Relaxed structures from a DFT study of Ti substituting for Si at the (011) twin boundary in MnP-type NiSi

They can include metastable forms and reference structures, such as a clean host or a free molecule. Learned potentials proposed many of the starting structures, and made any amorphous part.

A slab (Ni80Si79Ti), relaxed in r2SCAN with the first 24 atoms held:
160
Lattice="5.111 6.4961 0 -5.111 6.4961 0 0 0 40.47" pbc="T T F"
Si -0.293 2.347 19.711
Si 0.298 5.595 19.711
Si -0.293 8.843 19.711
Si 0.298 12.091 19.711
Si -2.95 4.055 20.719
Si 2.161 4.055 20.719
Si -2.156 7.303 20.719
Si 2.955 7.303 20.719
Ni 1.278 2.13 21.662
Ni -1.276 2.772 21.68
Ni -1.273 5.379 21.662
Ni 3.838 5.378 21.662
Ni -3.829 6.02 21.68
Ni 1.282 6.02 21.68
Ni 1.278 8.627 21.662
Ni -1.276 9.268 21.68
Si -0.399 0.802 22.62
Si 0.404 4.05 22.62
Si -0.399 7.298 22.62
Si 0.404 10.546 22.62
Si -2.842 5.568 23.636
Si 2.269 5.568 23.636
Si -2.263 8.816 23.636
Si 2.848 8.816 23.636
Si -2.133 9.076 6.399
Si 2.246 5.916 6.507
Si -3.072 5.995 6.459
Si 2.949 9.085 6.526
Ni 1.349 3.939 7.008
Ni -1.442 4.608 7.128
Ni -1.258 7.173 7.196
Ni 1.246 10.431 7.187
Ni 3.878 7.216 7.305
Ni -1.311 11.04 7.445
Ni 1.354 7.753 7.514
Ni -3.767 7.845 7.566
Si 0.294 5.747 8.054
Si -0.347 9.09 8.182
Si 0.344 12.353 8.223
Ti -0.32 2.935 8.442
Si 2.201 4.094 9.124
Si -2.838 4.199 9.166
Si -2.159 7.456 9.222
Si 2.915 7.506 9.282
Ni -1.18 5.471 9.981
Ni 3.83 5.492 10
Ni 1.219 8.799 10.02
Ni 1.315 2.194 10.139
Ni 1.308 6.075 10.241
Ni -3.755 6.08 10.319
Ni -1.285 9.332 10.344
Ni -1.394 2.821 10.576
Si -0.351 0.866 11.081
Si 0.376 4.133 11.113
Si -0.324 7.383 11.113
Si 0.362 10.675 11.094
Si -2.161 5.784 12.073
Si 2.88 5.798 12.053
Si -2.865 9.065 12.144
Si 2.116 9.053 12.161
Ni -3.855 7.108 12.843
Ni -1.249 3.856 12.934
Ni 1.231 7.089 12.916
Ni -1.217 10.379 12.875
Ni 1.323 4.446 13.207
Ni -1.295 7.68 13.211
Ni 3.797 7.706 13.157
Ni 1.307 10.966 13.199
Si 0.375 2.494 13.985
Si -0.368 5.731 14.011
Si 0.356 9.011 14.014
Si -0.365 12.276 13.984
Si -2.91 7.358 14.942
Si -2.212 4.126 14.978
Si 2.924 4.119 14.953
Si 2.21 7.371 14.964
Ni -1.232 2.181 15.722
Ni -3.88 5.427 15.739
Ni 1.246 5.423 15.731
Ni -1.239 8.665 15.744
Ni 1.321 2.748 16.078
Ni -1.316 6.006 16.095
Ni 3.801 6.004 16.08
Ni 1.314 9.248 16.097
Si 0.366 0.811 16.872
Si -0.355 4.058 16.872
Si 0.371 7.299 16.881
Si -0.366 10.552 16.878
Si 2.209 5.649 17.822
Si -2.908 5.65 17.827
Si -2.204 8.897 17.827
Si 2.912 8.897 17.82
Ni 1.243 3.717 18.6
Ni -1.239 6.965 18.601
Ni 3.874 6.965 18.6
Ni 1.244 10.212 18.602
Ni -1.332 4.27 18.974
Ni -3.774 7.52 18.977
Ni 1.34 7.518 18.98
Ni -1.335 10.767 18.979
Ni -1.215 4.238 24.356
Ni -3.89 7.486 24.355
Ni 1.221 7.486 24.355
Ni -1.215 10.735 24.355
Ni 1.318 3.692 24.743
Ni -1.312 6.94 24.744
Ni 3.799 6.94 24.744
Ni 1.318 10.188 24.744
Si -0.339 2.37 25.516
Si 0.346 5.619 25.516
Si -0.339 8.867 25.516
Si 0.346 12.115 25.516
Si -2.186 4.018 26.465
Si 2.925 4.018 26.464
Si -2.919 7.266 26.465
Si 2.192 7.266 26.465
Ni 1.244 2.715 27.268
Ni -1.238 5.963 27.268
Ni 3.873 5.963 27.268
Ni 1.244 9.211 27.268
Ni -1.315 2.132 27.596
Ni -3.79 5.38 27.597
Ni 1.322 5.38 27.596
Ni -1.315 8.628 27.596
Si 0.357 0.827 28.377
Si -0.351 4.075 28.377
Si 0.357 7.323 28.376
Si -0.351 10.571 28.377
Si -2.192 5.676 29.346
Si 2.919 5.676 29.346
Si -2.913 8.924 29.346
Si 2.198 8.924 29.346
Ni 1.252 4.366 30.131
Ni -1.246 7.614 30.131
Ni 3.865 7.614 30.132
Ni 1.252 10.862 30.131
Ni -1.32 3.785 30.439
Ni -3.785 7.034 30.44
Ni 1.326 7.034 30.44
Ni -1.32 10.282 30.44
Si 0.34 2.474 31.211
Si -0.333 5.721 31.211
Si 0.34 8.97 31.211
Si -0.333 12.218 31.211
Si -2.898 3.956 32.262
Si 2.213 3.956 32.262
Si -2.207 7.204 32.262
Si 2.904 7.203 32.263
Ni -1.205 2.644 32.953
Ni -3.899 5.892 32.954
Ni 1.212 5.892 32.954
Ni -1.205 9.14 32.954
Ni 1.279 2.009 33.19
Ni -1.272 5.257 33.19
Ni 3.839 5.257 33.19
Ni 1.279 8.505 33.19
Si -0.4 0.707 33.965
Si 0.406 3.955 33.966
Si -0.4 7.204 33.966
Si 0.406 10.452 33.966

A slab (Ni80Si79Ti), relaxed in r2SCAN with the first 24 atoms held:
160
Lattice="5.111 6.4961 0 -5.111 6.4961 0 0 0 40.47" pbc="T T F"
Si -0.293 2.347 19.711
Si 0.298 5.595 19.711
Si -0.293 8.843 19.711
Si 0.298 12.091 19.711
Si -2.95 4.055 20.719
Si 2.161 4.055 20.719
Si -2.156 7.303 20.719
Si 2.955 7.303 20.719
Ni 1.278 2.13 21.662
Ni -1.276 2.772 21.68
Ni -1.273 5.379 21.662
Ni 3.838 5.378 21.662
Ni -3.829 6.02 21.68
Ni 1.282 6.02 21.68
Ni 1.278 8.627 21.662
Ni -1.276 9.268 21.68
Si -0.399 0.802 22.62
Si 0.404 4.05 22.62
Si -0.399 7.298 22.62
Si 0.404 10.546 22.62
Si -2.842 5.568 23.636
Si 2.269 5.568 23.636
Si -2.263 8.816 23.636
Si 2.848 8.816 23.636
Si -2.921 5.659 6.576
Si 2.916 8.835 6.595
Si -2.169 8.945 6.639
Ni -1.253 6.948 7.349
Ni 1.293 10.228 7.317
Ni 1.241 3.639 7.4
Ni 3.842 6.955 7.391
Ni -1.319 4.335 7.535
Ni -3.744 7.561 7.562
Ni 1.332 7.65 7.634
Ni -1.345 10.787 7.689
Si 0.487 5.645 8.037
Si -0.354 2.373 8.219
Si -0.324 8.909 8.243
Si 0.354 12.137 8.237
Si -2.871 4.209 9.276
Si 2.175 4.232 9.289
Si -2.227 7.439 9.293
Si 2.876 7.443 9.288
Ni 1.228 2.266 10.046
Ni -1.204 5.521 10.005
Ni 3.869 5.524 10.033
Ni 1.24 8.769 10.063
Ni 1.301 6.103 10.345
Ni -1.315 9.355 10.331
Ni -1.301 2.838 10.353
Ni -3.804 6.092 10.368
Si -0.361 0.904 11.144
Si 0.354 4.166 11.14
Si -0.364 7.413 11.122
Si 0.351 10.657 11.136
Si -2.189 5.796 12.076
Si 2.906 5.797 12.095
Si -2.904 9.052 12.094
Si 2.212 9.053 12.106
Ni -1.232 3.86 12.893
Ni -3.863 7.108 12.885
Ni 1.239 7.111 12.878
Ni -1.238 10.352 12.893
Ni 1.318 4.442 13.221
Ni -1.312 7.685 13.21
Ni 3.795 7.687 13.226
Ni 1.323 10.943 13.209
Si 0.367 2.495 13.998
Si -0.358 5.747 13.998
Si 0.365 8.998 13.995
Si -0.359 12.24 13.994
Si -2.194 4.114 14.969
Si 2.918 4.116 14.969
Si -2.913 7.363 14.965
Si 2.191 7.361 14.964
Ni -1.237 2.166 15.741
Ni -3.871 5.417 15.736
Ni 1.24 5.415 15.744
Ni -1.236 8.665 15.739
Ni 1.317 2.751 16.085
Ni -1.312 6 16.083
Ni 3.8 6.001 16.081
Ni 1.315 9.246 16.084
Si 0.37 0.803 16.876
Si -0.366 4.05 16.878
Si 0.37 7.299 16.878
Si -0.363 10.549 16.878
Si -2.903 5.648 17.823
Si 2.21 5.649 17.826
Si -2.203 8.897 17.825
Si 2.905 8.896 17.826
Ni 1.242 3.717 18.601
Ni -1.237 6.965 18.6
Ni 3.874 6.966 18.599
Ni 1.242 10.213 18.601
Ni -1.334 4.27 18.978
Ni -3.773 7.518 18.978
Ni 1.339 7.518 18.98
Ni -1.334 10.767 18.98
Ni -1.213 4.239 24.359
Ni -3.893 7.487 24.352
Ni 1.222 7.487 24.362
Ni -1.216 10.739 24.365
Ni 1.322 3.692 24.74
Ni -1.31 6.938 24.74
Ni 3.796 6.941 24.746
Ni 1.316 10.188 24.746
Si -0.336 2.371 25.513
Si 0.353 5.618 25.522
Si -0.349 8.869 25.517
Si 0.345 12.118 25.513
Si -2.178 4.005 26.461
Si 2.92 4.026 26.473
Si -2.919 7.261 26.455
Si 2.193 7.27 26.471
Ni -1.24 5.954 27.245
Ni 1.249 2.713 27.256
Ni 3.872 5.961 27.282
Ni 1.236 9.219 27.256
Ni -1.302 2.126 27.597
Ni -3.79 5.37 27.583
Ni 1.314 5.388 27.622
Ni -1.33 8.636 27.602
Si 0.395 0.831 28.363
Si -0.329 4.067 28.392
Si 0.329 7.334 28.362
Si -0.355 10.563 28.4
Si -2.203 5.692 29.316
Si 2.197 8.898 29.319
Si 2.911 5.637 29.359
Si -2.927 8.964 29.369
Ni 3.885 7.591 30.063
Ni 1.273 10.837 30.104
Ni 1.236 4.373 30.244
Ni -1.265 7.64 30.173
Ni -1.336 3.757 30.415
Ni -3.767 7.048 30.438
Ni 1.319 7.028 30.378
Ni -1.307 10.277 30.493
Si -0.449 5.732 31.134
Si 0.38 8.954 31.232
Si -0.28 12.215 31.172
Si 0.274 2.424 31.28
Si 2.982 7.266 32.18
Si 2.196 3.792 32.317
Si -2.865 3.971 32.279
Si -2.219 7.186 32.364
Ni 1.275 5.816 32.584
Ni -3.945 5.895 32.99
Ni -1.148 9.085 32.974
Ni -1.189 2.66 33.099
Ni 3.806 5.198 33.085
Ni -1.22 5.249 33.184
Ni 1.353 8.49 33.227
Ni 1.203 1.966 33.281
Si 0.41 10.456 33.942
Si -0.286 7.162 34.014
Si 0.484 4.052 34.15
Si 4.568 7.131 34.148
Ti 1.99 6.162 34.706
